Relaxed structures from a DFT study of these cases:
- a 2-atom Ni cluster on TiN(111), with a full layer of O in the places of the next N
- a single Ni adatom on TiN(111), with a full layer of O in the places of the next N
- a 3-atom Ni cluster on TiN(111), with a full layer of O in the places of the next N
- a 4-atom Ni cluster on TiN(111), with a full layer of O in the places of the next N
- a 5-atom Ni cluster on TiN(111), with a full layer of O in the places of the next N
- a 6-atom Ni cluster on TiN(111), with a full layer of O in the places of the next N

They can include metastable forms and reference structures, such as a clean host or a free molecule. Learned potentials proposed many of the starting structures, and made any amorphous part.

A slab (N36Ni4O24Ti48, net moment 3.5 μB), relaxed in r2SCAN+rVV10 with the first 48 atoms held:
112
Lattice="10.3475 0 0 -5.1737 8.9612 0 0 0 27.7" pbc="T T F"
O 1.725 0 2
O 6.898 0 2
O -0.862 1.494 2
O 4.311 1.494 2
O 1.725 2.987 2
O 6.898 2.987 2
O -0.862 4.481 2
O 4.311 4.481 2
O -3.449 5.974 2
O 1.725 5.974 2
O -0.862 7.468 2
O 4.311 7.468 2
Ti 3.449 0 2.95
Ti 8.623 0 2.95
Ti 0.862 1.494 2.95
Ti 6.036 1.494 2.95
Ti -1.725 2.987 2.95
Ti 3.449 2.987 2.95
Ti 0.862 4.481 2.95
Ti 6.036 4.481 2.95
Ti -1.725 5.974 2.95
Ti 3.449 5.974 2.95
Ti -4.312 7.468 2.95
Ti 0.862 7.468 2.95
N 0 0 4.17
N 5.174 0 4.17
N 2.587 1.494 4.17
N 7.761 1.494 4.17
N 0 2.987 4.17
N 5.174 2.987 4.17
N -2.587 4.481 4.17
N 2.587 4.481 4.17
N 0 5.974 4.17
N 5.174 5.974 4.17
N -2.587 7.468 4.17
N 2.587 7.468 4.17
Ti 1.725 0 5.389
Ti 6.898 0 5.389
Ti -0.862 1.494 5.389
Ti 4.311 1.494 5.389
Ti 1.725 2.987 5.389
Ti 6.898 2.987 5.389
Ti -0.862 4.481 5.389
Ti 4.311 4.481 5.389
Ti -3.449 5.974 5.389
Ti 1.725 5.974 5.389
Ti -0.862 7.468 5.389
Ti 4.311 7.468 5.389
N 3.449 0.004 6.609
N 0.859 1.492 6.609
N 6.032 1.496 6.609
N 3.446 2.992 6.61
N 8.623 2.983 6.609
N 0.862 4.479 6.609
N 6.039 4.482 6.609
N -1.719 5.974 6.61
N 3.451 5.974 6.609
N -4.308 7.466 6.609
N 0.861 7.469 6.609
N 3.446 8.956 6.61
Ti 5.173 0 7.83
Ti 2.582 1.5 7.817
Ti 7.756 1.486 7.816
Ti 0 2.987 7.831
Ti 5.17 2.994 7.817
Ti -2.579 4.48 7.817
Ti 2.58 4.492 7.834
Ti 0.013 5.974 7.834
Ti 5.174 5.973 7.83
Ti -2.579 7.468 7.817
Ti 2.58 7.457 7.833
Ti 5.17 8.954 7.816
N 1.725 0 9.063
N 6.9 0.009 9.058
N -0.856 1.504 9.058
N 4.318 1.483 9.058
N 1.726 2.978 9.058
N 6.898 2.987 9.063
N -0.87 4.477 9.058
N 4.318 4.476 9.059
N 1.725 5.974 9.068
N 6.886 5.974 9.058
N -0.87 7.471 9.059
N 4.318 7.473 9.058
Ti 0.853 4.466 10.23
Ti 3.466 5.976 10.229
Ti 0.855 7.483 10.23
Ti 8.64 0.029 10.255
Ti 0.867 1.5 10.314
Ti 6.041 1.489 10.314
Ti -1.721 2.995 10.314
Ti 3.465 2.959 10.253
Ti 6.028 4.481 10.316
Ti -1.757 5.974 10.252
Ti 6.029 7.469 10.314
Ti -1.72 8.955 10.316
O 0.004 0.001 11.241
O 5.17 0.007 11.25
O 2.585 1.489 11.242
O 7.759 1.498 11.241
O -0.004 2.98 11.25
O 5.178 2.987 11.242
O 7.757 4.477 11.242
O 5.181 5.974 11.25
O -2.59 7.472 11.242
O 2.612 4.436 11.309
O -0.052 5.974 11.309
O 2.614 7.514 11.307
Ni 2.386 4.847 13.109
Ni 0.417 5.984 13.109
Ni 2.373 7.099 13.11
Ni 1.708 5.947 14.977

A slab (N36Ni4O24Ti48, net moment 3.5 μB), relaxed in r2SCAN+rVV10 with the first 48 atoms held:
112
Lattice="10.3475 0 0 -5.1737 8.9612 0 0 0 27.7" pbc="T T F"
O 1.725 0 2
O 6.898 0 2
O -0.862 1.494 2
O 4.311 1.494 2
O 1.725 2.987 2
O 6.898 2.987 2
O -0.862 4.481 2
O 4.311 4.481 2
O -3.449 5.974 2
O 1.725 5.974 2
O -0.862 7.468 2
O 4.311 7.468 2
Ti 3.449 0 2.95
Ti 8.623 0 2.95
Ti 0.862 1.494 2.95
Ti 6.036 1.494 2.95
Ti -1.725 2.987 2.95
Ti 3.449 2.987 2.95
Ti 0.862 4.481 2.95
Ti 6.036 4.481 2.95
Ti -1.725 5.974 2.95
Ti 3.449 5.974 2.95
Ti -4.312 7.468 2.95
Ti 0.862 7.468 2.95
N 0 0 4.17
N 5.174 0 4.17
N 2.587 1.494 4.17
N 7.761 1.494 4.17
N 0 2.987 4.17
N 5.174 2.987 4.17
N -2.587 4.481 4.17
N 2.587 4.481 4.17
N 0 5.974 4.17
N 5.174 5.974 4.17
N -2.587 7.468 4.17
N 2.587 7.468 4.17
Ti 1.725 0 5.389
Ti 6.898 0 5.389
Ti -0.862 1.494 5.389
Ti 4.311 1.494 5.389
Ti 1.725 2.987 5.389
Ti 6.898 2.987 5.389
Ti -0.862 4.481 5.389
Ti 4.311 4.481 5.389
Ti -3.449 5.974 5.389
Ti 1.725 5.974 5.389
Ti -0.862 7.468 5.389
Ti 4.311 7.468 5.389
N 3.446 0 6.61
N 8.623 0 6.609
N 0.864 1.491 6.61
N 6.037 1.497 6.61
N -1.718 2.987 6.609
N 3.449 2.987 6.608
N 0.864 4.483 6.61
N 6.037 4.477 6.61
N -1.725 5.974 6.609
N 3.446 5.973 6.61
N 0.859 7.473 6.609
N 6.033 7.462 6.609
Ti 5.167 0.009 7.825
Ti 2.592 1.502 7.832
Ti 7.763 1.498 7.821
Ti 0.011 2.986 7.825
Ti 5.163 2.986 7.831
Ti -2.584 4.475 7.821
Ti 2.592 4.471 7.831
Ti 0.002 5.979 7.821
Ti 5.168 5.964 7.824
Ti -2.593 7.467 7.82
Ti 2.581 7.467 7.821
Ti 5.176 8.955 7.82
N 4.313 1.49 9.061
N 9.475 1.493 9.06
N 1.721 2.987 9.061
N 6.903 2.987 9.058
N -0.872 4.481 9.059
N 4.313 4.484 9.061
N -3.444 5.983 9.059
N 1.723 5.978 9.059
N -0.858 7.459 9.06
N 4.316 7.476 9.059
N -3.451 8.957 9.058
N 1.729 8.953 9.059
Ti 3.449 2.987 10.216
Ti 8.623 0.002 10.316
Ti 0.838 1.494 10.256
Ti 6.05 1.473 10.255
Ti -1.72 2.989 10.318
Ti 0.837 4.482 10.255
Ti 6.05 4.503 10.256
Ti -1.723 5.976 10.315
Ti 3.462 5.997 10.256
Ti 0.861 7.473 10.318
Ti 6.034 7.465 10.318
Ti -1.712 8.94 10.256
O 5.171 0.004 11.245
O 7.767 1.496 11.243
O 0.004 2.987 11.245
O -2.58 4.479 11.243
O -0.001 5.981 11.243
O 5.172 5.971 11.244
O -2.593 7.463 11.243
O 2.582 7.472 11.243
O 5.172 8.954 11.243
O 2.556 1.441 11.315
O 5.231 2.99 11.317
O 2.561 4.532 11.317
Ni 2.795 1.855 13.117
Ni 4.752 2.963 13.112
Ni 2.776 4.104 13.112
Ni 3.468 3.02 14.983

A slab (N36Ni4O24Ti48, net moment 3.8 μB), relaxed in RPBE with the first 48 atoms held:
112
Lattice="10.3475 0 0 -5.1737 8.9612 0 0 0 27.7" pbc="T T F"
O 1.725 0 2
O 6.898 0 2
O -0.862 1.494 2
O 4.311 1.494 2
O 1.725 2.987 2
O 6.898 2.987 2
O -0.862 4.481 2
O 4.311 4.481 2
O -3.449 5.974 2
O 1.725 5.974 2
O -0.862 7.468 2
O 4.311 7.468 2
Ti 3.449 0 2.95
Ti 8.623 0 2.95
Ti 0.862 1.494 2.95
Ti 6.036 1.494 2.95
Ti -1.725 2.987 2.95
Ti 3.449 2.987 2.95
Ti 0.862 4.481 2.95
Ti 6.036 4.481 2.95
Ti -1.725 5.974 2.95
Ti 3.449 5.974 2.95
Ti -4.312 7.468 2.95
Ti 0.862 7.468 2.95
N 0 0 4.17
N 5.174 0 4.17
N 2.587 1.494 4.17
N 7.761 1.494 4.17
N 0 2.987 4.17
N 5.174 2.987 4.17
N -2.587 4.481 4.17
N 2.587 4.481 4.17
N 0 5.974 4.17
N 5.174 5.974 4.17
N -2.587 7.468 4.17
N 2.587 7.468 4.17
Ti 1.725 0 5.389
Ti 6.898 0 5.389
Ti -0.862 1.494 5.389
Ti 4.311 1.494 5.389
Ti 1.725 2.987 5.389
Ti 6.898 2.987 5.389
Ti -0.862 4.481 5.389
Ti 4.311 4.481 5.389
Ti -3.449 5.974 5.389
Ti 1.725 5.974 5.389
Ti -0.862 7.468 5.389
Ti 4.311 7.468 5.389
N 8.624 0.002 6.643
N 0.862 1.499 6.642
N 6.033 1.489 6.643
N 3.451 2.989 6.644
N 8.619 2.988 6.643
N 0.862 4.485 6.642
N 6.038 4.478 6.643
N -1.726 5.971 6.641
N 3.453 5.977 6.642
N -4.307 7.47 6.642
N 0.861 7.467 6.643
N -1.725 8.96 6.642
Ti 0.005 0.003 7.872
Ti 2.589 1.493 7.878
Ti 7.754 1.496 7.883
Ti -0.006 2.996 7.875
Ti 5.18 2.983 7.883
Ti -2.586 4.483 7.89
Ti 2.587 4.486 7.872
Ti -0.011 5.981 7.887
Ti 5.184 5.974 7.875
Ti -2.576 7.462 7.887
Ti 2.585 7.47 7.878
Ti -0.006 8.952 7.886
N 1.717 0.008 9.128
N 6.904 0.005 9.134
N -0.86 1.49 9.135
N 4.313 1.501 9.135
N 1.729 2.981 9.131
N 6.899 2.987 9.136
N -0.86 4.474 9.132
N 4.307 4.481 9.135
N 1.735 5.971 9.128
N 6.891 5.973 9.132
N -0.86 7.472 9.137
N 4.303 7.468 9.131
Ti 3.44 0.013 10.331
Ti -1.725 5.973 10.305
Ti 0.878 7.466 10.331
Ti 8.618 0.004 10.41
Ti 0.859 1.499 10.413
Ti 6.047 1.514 10.37
Ti 3.454 2.984 10.409
Ti 8.626 2.974 10.365
Ti 0.871 4.46 10.351
Ti 6.023 4.476 10.366
Ti 3.455 5.974 10.414
Ti 6.014 7.465 10.35
O -0.002 0.006 11.364
O 2.581 1.502 11.368
O 7.762 1.486 11.375
O 0.006 2.987 11.367
O 5.167 2.985 11.375
O 2.593 4.483 11.364
O 0.041 5.954 11.431
O 5.171 5.979 11.367
O -2.626 7.493 11.432
O 2.597 7.467 11.368
O 5.18 0.012 11.476
O 7.748 4.46 11.487
Ni -2.303 4.973 13.289
Ni -0.303 6.157 13.323
Ni -2.277 7.297 13.323
Ni -0.268 8.498 13.29

A slab (N36Ni4O24Ti48, net moment 3.4 μB), relaxed in RPBE with the first 48 atoms held:
112
Lattice="10.3475 0 0 -5.1737 8.9612 0 0 0 27.7" pbc="T T F"
O 1.725 0 2
O 6.898 0 2
O -0.862 1.494 2
O 4.311 1.494 2
O 1.725 2.987 2
O 6.898 2.987 2
O -0.862 4.481 2
O 4.311 4.481 2
O -3.449 5.974 2
O 1.725 5.974 2
O -0.862 7.468 2
O 4.311 7.468 2
Ti 3.449 0 2.95
Ti 8.623 0 2.95
Ti 0.862 1.494 2.95
Ti 6.036 1.494 2.95
Ti -1.725 2.987 2.95
Ti 3.449 2.987 2.95
Ti 0.862 4.481 2.95
Ti 6.036 4.481 2.95
Ti -1.725 5.974 2.95
Ti 3.449 5.974 2.95
Ti -4.312 7.468 2.95
Ti 0.862 7.468 2.95
N 0 0 4.17
N 5.174 0 4.17
N 2.587 1.494 4.17
N 7.761 1.494 4.17
N 0 2.987 4.17
N 5.174 2.987 4.17
N -2.587 4.481 4.17
N 2.587 4.481 4.17
N 0 5.974 4.17
N 5.174 5.974 4.17
N -2.587 7.468 4.17
N 2.587 7.468 4.17
Ti 1.725 0 5.389
Ti 6.898 0 5.389
Ti -0.862 1.494 5.389
Ti 4.311 1.494 5.389
Ti 1.725 2.987 5.389
Ti 6.898 2.987 5.389
Ti -0.862 4.481 5.389
Ti 4.311 4.481 5.389
Ti -3.449 5.974 5.389
Ti 1.725 5.974 5.389
Ti -0.862 7.468 5.389
Ti 4.311 7.468 5.389
N 3.446 0.001 6.642
N 8.623 0 6.641
N 0.865 1.492 6.642
N 6.036 1.497 6.642
N -1.719 2.987 6.64
N 3.449 2.987 6.64
N 0.865 4.483 6.642
N 6.036 4.477 6.642
N -1.725 5.974 6.641
N 3.446 5.973 6.642
N 0.859 7.473 6.64
N 6.033 7.463 6.64
Ti 5.168 0.01 7.877
Ti 2.592 1.502 7.885
Ti 7.763 1.498 7.873
Ti 0.011 2.987 7.877
Ti 5.164 2.987 7.885
Ti -2.584 4.476 7.873
Ti 2.592 4.472 7.885
Ti 0.002 5.979 7.873
Ti 5.168 5.965 7.876
Ti -2.592 7.468 7.873
Ti 2.581 7.468 7.873
Ti -5.171 8.957 7.873
N 4.312 1.493 9.136
N 9.478 1.493 9.131
N 1.724 2.987 9.136
N 6.903 2.987 9.131
N -0.87 4.481 9.131
N 4.312 4.482 9.136
N -3.445 5.98 9.131
N 1.722 5.979 9.131
N -0.859 7.461 9.131
N 4.315 7.474 9.131
N -3.452 8.957 9.131
N 1.729 8.955 9.131
Ti 6.045 1.479 10.35
Ti 3.449 2.988 10.323
Ti 0.845 4.481 10.35
Ti 8.623 0.001 10.406
Ti 0.845 1.494 10.35
Ti -1.719 2.988 10.409
Ti 6.045 4.496 10.35
Ti -1.724 5.975 10.406
Ti 3.458 5.99 10.35
Ti 0.86 7.473 10.409
Ti 6.034 7.464 10.409
Ti -1.716 8.946 10.35
O 5.173 0 11.364
O 7.769 1.496 11.365
O 0.001 2.987 11.364
O -2.579 4.479 11.364
O -0.003 5.982 11.365
O 5.174 5.974 11.363
O -2.593 7.461 11.364
O 2.581 7.474 11.365
O 5.171 8.953 11.364
O 2.558 1.443 11.454
O 5.231 2.988 11.454
O 2.559 4.531 11.454
Ni 2.781 1.831 13.317
Ni 4.777 2.983 13.315
Ni 2.78 4.135 13.315
Ni 3.448 2.985 15.208

A slab (N36Ni5O24Ti48, net moment 6.2 μB), relaxed in r2SCAN+rVV10 with the first 48 atoms held:
113
Lattice="10.3475 0 0 -5.1737 8.9612 0 0 0 27.7" pbc="T T F"
O 1.725 0 2
O 6.898 0 2
O -0.862 1.494 2
O 4.311 1.494 2
O 1.725 2.987 2
O 6.898 2.987 2
O -0.862 4.481 2
O 4.311 4.481 2
O -3.449 5.974 2
O 1.725 5.974 2
O -0.862 7.468 2
O 4.311 7.468 2
Ti 3.449 0 2.95
Ti 8.623 0 2.95
Ti 0.862 1.494 2.95
Ti 6.036 1.494 2.95
Ti -1.725 2.987 2.95
Ti 3.449 2.987 2.95
Ti 0.862 4.481 2.95
Ti 6.036 4.481 2.95
Ti -1.725 5.974 2.95
Ti 3.449 5.974 2.95
Ti -4.312 7.468 2.95
Ti 0.862 7.468 2.95
N 0 0 4.17
N 5.174 0 4.17
N 2.587 1.494 4.17
N 7.761 1.494 4.17
N 0 2.987 4.17
N 5.174 2.987 4.17
N -2.587 4.481 4.17
N 2.587 4.481 4.17
N 0 5.974 4.17
N 5.174 5.974 4.17
N -2.587 7.468 4.17
N 2.587 7.468 4.17
Ti 1.725 0 5.389
Ti 6.898 0 5.389
Ti -0.862 1.494 5.389
Ti 4.311 1.494 5.389
Ti 1.725 2.987 5.389
Ti 6.898 2.987 5.389
Ti -0.862 4.481 5.389
Ti 4.311 4.481 5.389
Ti -3.449 5.974 5.389
Ti 1.725 5.974 5.389
Ti -0.862 7.468 5.389
Ti 4.311 7.468 5.389
N 8.621 0.001 6.612
N 0.863 1.496 6.612
N 6.031 1.492 6.611
N -1.726 2.988 6.611
N 3.448 2.986 6.612
N 0.866 4.484 6.611
N 6.035 4.478 6.609
N -1.722 5.973 6.609
N 3.453 5.976 6.612
N -4.311 7.467 6.611
N 0.864 7.468 6.612
N -1.728 8.959 6.611
Ti 2.59 1.493 7.836
Ti 7.754 1.498 7.823
Ti -0.002 2.996 7.822
Ti 5.172 2.991 7.83
Ti -2.593 4.489 7.831
Ti 2.592 4.484 7.836
Ti -0.003 5.976 7.828
Ti 5.183 5.967 7.832
Ti -2.587 7.456 7.83
Ti 2.586 7.464 7.835
Ti -0.007 8.958 7.835
Ti 5.174 8.959 7.823
N 1.726 0.012 9.057
N -0.856 1.483 9.061
N 4.316 1.501 9.066
N 1.723 2.98 9.064
N 6.899 2.978 9.055
N -0.855 4.475 9.053
N 4.303 4.479 9.064
N -3.454 5.981 9.053
N 1.716 5.974 9.065
N -0.857 7.474 9.063
N 4.3 7.473 9.058
N 1.732 8.958 9.064
Ti 6.039 4.477 10.202
Ti -1.724 5.969 10.2
Ti -4.328 7.495 10.226
Ti 3.461 0.02 10.275
Ti 8.617 0.005 10.327
Ti 0.863 1.502 10.326
Ti 6.036 1.463 10.277
Ti -1.711 2.964 10.261
Ti 3.435 2.985 10.288
Ti 0.89 4.464 10.277
Ti 3.427 5.974 10.275
Ti 0.873 7.48 10.287
O 7.761 1.501 11.25
O -0.007 2.991 11.249
O -0.004 0.006 11.251
O 2.582 1.49 11.255
O 5.183 2.972 11.344
O -2.565 4.448 11.279
O 2.596 4.485 11.258
O 0.009 5.96 11.34
O 5.161 6.01 11.32
O -2.61 7.497 11.319
O 2.591 7.471 11.254
O -0.009 8.954 11.258
Ni 5.618 3.502 13.109
Ni 5.588 5.75 13.13
Ni -0.637 5.864 13.113
Ni -2.573 7.011 13.13
Ni -2.686 4.686 13.168

A slab (N36Ni5O24Ti48, net moment 6.2 μB), relaxed in r2SCAN+rVV10 with the first 48 atoms held:
113
Lattice="10.3475 0 0 -5.1737 8.9612 0 0 0 27.7" pbc="T T F"
O 1.725 0 2
O 6.898 0 2
O -0.862 1.494 2
O 4.311 1.494 2
O 1.725 2.987 2
O 6.898 2.987 2
O -0.862 4.481 2
O 4.311 4.481 2
O -3.449 5.974 2
O 1.725 5.974 2
O -0.862 7.468 2
O 4.311 7.468 2
Ti 3.449 0 2.95
Ti 8.623 0 2.95
Ti 0.862 1.494 2.95
Ti 6.036 1.494 2.95
Ti -1.725 2.987 2.95
Ti 3.449 2.987 2.95
Ti 0.862 4.481 2.95
Ti 6.036 4.481 2.95
Ti -1.725 5.974 2.95
Ti 3.449 5.974 2.95
Ti -4.312 7.468 2.95
Ti 0.862 7.468 2.95
N 0 0 4.17
N 5.174 0 4.17
N 2.587 1.494 4.17
N 7.761 1.494 4.17
N 0 2.987 4.17
N 5.174 2.987 4.17
N -2.587 4.481 4.17
N 2.587 4.481 4.17
N 0 5.974 4.17
N 5.174 5.974 4.17
N -2.587 7.468 4.17
N 2.587 7.468 4.17
Ti 1.725 0 5.389
Ti 6.898 0 5.389
Ti -0.862 1.494 5.389
Ti 4.311 1.494 5.389
Ti 1.725 2.987 5.389
Ti 6.898 2.987 5.389
Ti -0.862 4.481 5.389
Ti 4.311 4.481 5.389
Ti -3.449 5.974 5.389
Ti 1.725 5.974 5.389
Ti -0.862 7.468 5.389
Ti 4.311 7.468 5.389
N 3.452 -0.001 6.611
N 8.624 0.002 6.611
N 0.861 1.493 6.611
N 6.035 1.495 6.613
N -1.726 2.99 6.611
N 3.445 2.985 6.613
N 0.862 4.483 6.612
N 6.032 4.48 6.612
N -1.722 5.978 6.612
N 3.45 5.972 6.612
N -4.309 7.465 6.609
N 0.867 7.47 6.612
Ti 2.584 1.486 7.827
Ti 7.763 1.495 7.828
Ti 0 2.987 7.828
Ti 5.164 2.99 7.833
Ti -2.591 4.488 7.818
Ti 2.59 4.48 7.839
Ti 0.005 5.984 7.833
Ti 5.171 5.98 7.838
Ti -2.589 7.474 7.837
Ti 2.597 7.468 7.827
Ti -5.167 8.952 7.835
Ti 0 8.959 7.839
N -0.87 1.508 9.05
N 1.733 0.008 9.057
N 6.885 0.001 9.062
N 4.315 1.5 9.068
N 1.731 2.999 9.062
N 6.904 2.979 9.064
N -0.857 4.472 9.064
N 4.316 4.478 9.062
N -3.442 5.964 9.054
N 1.718 5.974 9.069
N -0.861 7.463 9.061
N 4.301 7.466 9.057
Ti 3.47 0 10.246
Ti 8.612 0.018 10.224
Ti 0.854 1.514 10.223
Ti 3.443 5.957 10.244
Ti -4.311 7.469 10.198
Ti 6.033 1.491 10.33
Ti -1.725 2.992 10.331
Ti 3.462 3.009 10.289
Ti 0.87 4.486 10.335
Ti 6.05 4.458 10.268
Ti -1.71 5.954 10.266
Ti 0.841 7.471 10.288
O -0.016 0.028 11.274
O 5.177 0.003 11.263
O 2.575 1.505 11.338
O 7.76 1.498 11.253
O -0.003 2.991 11.253
O 5.174 2.983 11.256
O -2.586 4.48 11.255
O 2.581 4.478 11.263
O 0.004 5.971 11.256
O 5.199 5.952 11.322
O -2.581 7.435 11.322
O 2.582 7.484 11.338
Ni 2.153 0.991 13.109
Ni 5.175 6.451 13.134
Ni 3.239 7.591 13.109
Ni -3.001 7.705 13.134
Ni -5.07 8.782 13.164

A slab (N36Ni5O24Ti48, net moment 3.8 μB), relaxed in r2SCAN+rVV10 with the first 48 atoms held:
113
Lattice="10.3475 0 0 -5.1737 8.9612 0 0 0 27.7" pbc="T T F"
O 1.725 0 2
O 6.898 0 2
O -0.862 1.494 2
O 4.311 1.494 2
O 1.725 2.987 2
O 6.898 2.987 2
O -0.862 4.481 2
O 4.311 4.481 2
O -3.449 5.974 2
O 1.725 5.974 2
O -0.862 7.468 2
O 4.311 7.468 2
Ti 3.449 0 2.95
Ti 8.623 0 2.95
Ti 0.862 1.494 2.95
Ti 6.036 1.494 2.95
Ti -1.725 2.987 2.95
Ti 3.449 2.987 2.95
Ti 0.862 4.481 2.95
Ti 6.036 4.481 2.95
Ti -1.725 5.974 2.95
Ti 3.449 5.974 2.95
Ti -4.312 7.468 2.95
Ti 0.862 7.468 2.95
N 0 0 4.17
N 5.174 0 4.17
N 2.587 1.494 4.17
N 7.761 1.494 4.17
N 0 2.987 4.17
N 5.174 2.987 4.17
N -2.587 4.481 4.17
N 2.587 4.481 4.17
N 0 5.974 4.17
N 5.174 5.974 4.17
N -2.587 7.468 4.17
N 2.587 7.468 4.17
Ti 1.725 0 5.389
Ti 6.898 0 5.389
Ti -0.862 1.494 5.389
Ti 4.311 1.494 5.389
Ti 1.725 2.987 5.389
Ti 6.898 2.987 5.389
Ti -0.862 4.481 5.389
Ti 4.311 4.481 5.389
Ti -3.449 5.974 5.389
Ti 1.725 5.974 5.389
Ti -0.862 7.468 5.389
Ti 4.311 7.468 5.389
N 8.62 0 6.611
N 0.858 1.492 6.609
N 6.032 1.497 6.609
N 3.446 2.988 6.61
N 8.619 2.991 6.61
N 0.863 4.481 6.61
N 6.041 4.485 6.613
N -1.719 5.975 6.613
N 3.455 5.975 6.609
N -4.306 7.464 6.613
N 0.863 7.468 6.61
N -1.729 8.959 6.611
Ti 5.169 0.004 7.826
Ti 2.579 1.493 7.815
Ti 7.753 1.497 7.814
Ti -0.005 2.986 7.826
Ti 5.17 2.999 7.82
Ti -2.582 4.493 7.844
Ti 2.587 4.494 7.833
Ti 0.01 5.975 7.836
Ti 5.173 5.975 7.838
Ti -2.582 7.457 7.845
Ti 2.587 7.456 7.831
Ti 5.171 8.951 7.82
N 6.896 0.014 9.047
N 1.723 2.974 9.047
N 1.726 0.003 9.067
N -0.854 1.51 9.054
N 4.32 1.478 9.054
N 6.901 2.985 9.067
N -0.873 4.482 9.068
N 4.321 4.478 9.059
N 1.72 5.975 9.059
N 6.892 5.975 9.079
N -0.873 7.467 9.068
N 4.32 7.472 9.059
Ti 8.65 0.04 10.237
Ti 3.476 2.95 10.237
Ti 0.844 4.468 10.223
Ti 3.45 5.975 10.21
Ti 0.843 7.483 10.225
Ti 0.87 1.491 10.325
Ti 6.042 1.5 10.326
Ti -1.72 3.001 10.326
Ti 6.046 4.478 10.288
Ti -1.742 5.976 10.3
Ti -4.301 7.475 10.289
Ti -1.72 8.951 10.323
O 5.178 0.01 11.249
O 10.338 0.006 11.246
O 2.583 1.491 11.242
O 7.757 1.497 11.242
O 0.002 2.976 11.249
O 5.165 2.981 11.247
O 2.587 4.403 11.248
O 2.587 7.546 11.248
O -2.583 4.474 11.264
O -2.583 7.474 11.264
O 0.016 5.974 11.37
O 5.164 5.974 11.385
Ni 2.578 4.593 13.083
Ni 0.798 5.974 13.112
Ni 4.355 5.974 13.114
Ni 2.578 7.356 13.083
Ni 2.581 5.974 14.879

A slab (N36Ni5O24Ti48, net moment 5.3 μB), relaxed in RPBE with the first 48 atoms held:
113
Lattice="10.3475 0 0 -5.1737 8.9612 0 0 0 27.7" pbc="T T F"
O 1.725 0 2
O 6.898 0 2
O -0.862 1.494 2
O 4.311 1.494 2
O 1.725 2.987 2
O 6.898 2.987 2
O -0.862 4.481 2
O 4.311 4.481 2
O -3.449 5.974 2
O 1.725 5.974 2
O -0.862 7.468 2
O 4.311 7.468 2
Ti 3.449 0 2.95
Ti 8.623 0 2.95
Ti 0.862 1.494 2.95
Ti 6.036 1.494 2.95
Ti -1.725 2.987 2.95
Ti 3.449 2.987 2.95
Ti 0.862 4.481 2.95
Ti 6.036 4.481 2.95
Ti -1.725 5.974 2.95
Ti 3.449 5.974 2.95
Ti -4.312 7.468 2.95
Ti 0.862 7.468 2.95
N 0 0 4.17
N 5.174 0 4.17
N 2.587 1.494 4.17
N 7.761 1.494 4.17
N 0 2.987 4.17
N 5.174 2.987 4.17
N -2.587 4.481 4.17
N 2.587 4.481 4.17
N 0 5.974 4.17
N 5.174 5.974 4.17
N -2.587 7.468 4.17
N 2.587 7.468 4.17
Ti 1.725 0 5.389
Ti 6.898 0 5.389
Ti -0.862 1.494 5.389
Ti 4.311 1.494 5.389
Ti 1.725 2.987 5.389
Ti 6.898 2.987 5.389
Ti -0.862 4.481 5.389
Ti 4.311 4.481 5.389
Ti -3.449 5.974 5.389
Ti 1.725 5.974 5.389
Ti -0.862 7.468 5.389
Ti 4.311 7.468 5.389
N 8.62 0.001 6.644
N 0.863 1.497 6.644
N 6.031 1.493 6.643
N -1.726 2.99 6.642
N 3.448 2.987 6.645
N 0.865 4.484 6.643
N 6.036 4.478 6.641
N -1.722 5.973 6.641
N 3.453 5.976 6.643
N -4.31 7.466 6.644
N 0.862 7.468 6.645
N -1.728 8.958 6.643
Ti 2.593 1.491 7.884
Ti 7.756 1.5 7.873
Ti -0.003 2.995 7.874
Ti 5.173 2.991 7.881
Ti -2.592 4.49 7.889
Ti 2.591 4.486 7.889
Ti -0.003 5.976 7.883
Ti 5.183 5.968 7.885
Ti -2.585 7.457 7.886
Ti 2.586 7.461 7.884
Ti -5.172 8.959 7.872
Ti -0.007 8.96 7.889
N 1.724 0.011 9.13
N -0.857 1.485 9.13
N 4.313 1.499 9.137
N 1.724 2.982 9.135
N 6.898 2.977 9.128
N -0.854 4.477 9.129
N 4.305 4.479 9.136
N -3.452 5.979 9.13
N 1.719 5.976 9.137
N -0.858 7.473 9.138
N 4.303 7.474 9.129
N 1.729 8.959 9.135
Ti 6.037 4.479 10.305
Ti -1.724 5.972 10.307
Ti -4.322 7.486 10.328
Ti 3.46 0.017 10.369
Ti 8.616 0.005 10.417
Ti 0.864 1.503 10.419
Ti 6.032 1.473 10.375
Ti -1.714 2.97 10.351
Ti 3.441 2.986 10.38
Ti 0.883 4.476 10.376
Ti 3.429 5.973 10.366
Ti 0.868 7.473 10.382
O -0.004 0.008 11.368
O 2.58 1.492 11.375
O 7.765 1.494 11.366
O -0.003 2.984 11.367
O 7.778 4.444 11.399
O 2.591 4.484 11.375
O 5.152 6.004 11.45
O 2.598 7.475 11.371
O -0.004 8.958 11.376
O 5.177 2.972 11.487
O 0.008 5.961 11.492
O -2.604 7.501 11.452
Ni 5.579 3.48 13.3
Ni 7.617 4.7 13.336
Ni -0.653 5.843 13.3
Ni 5.531 5.776 13.318
Ni -2.61 7.045 13.319
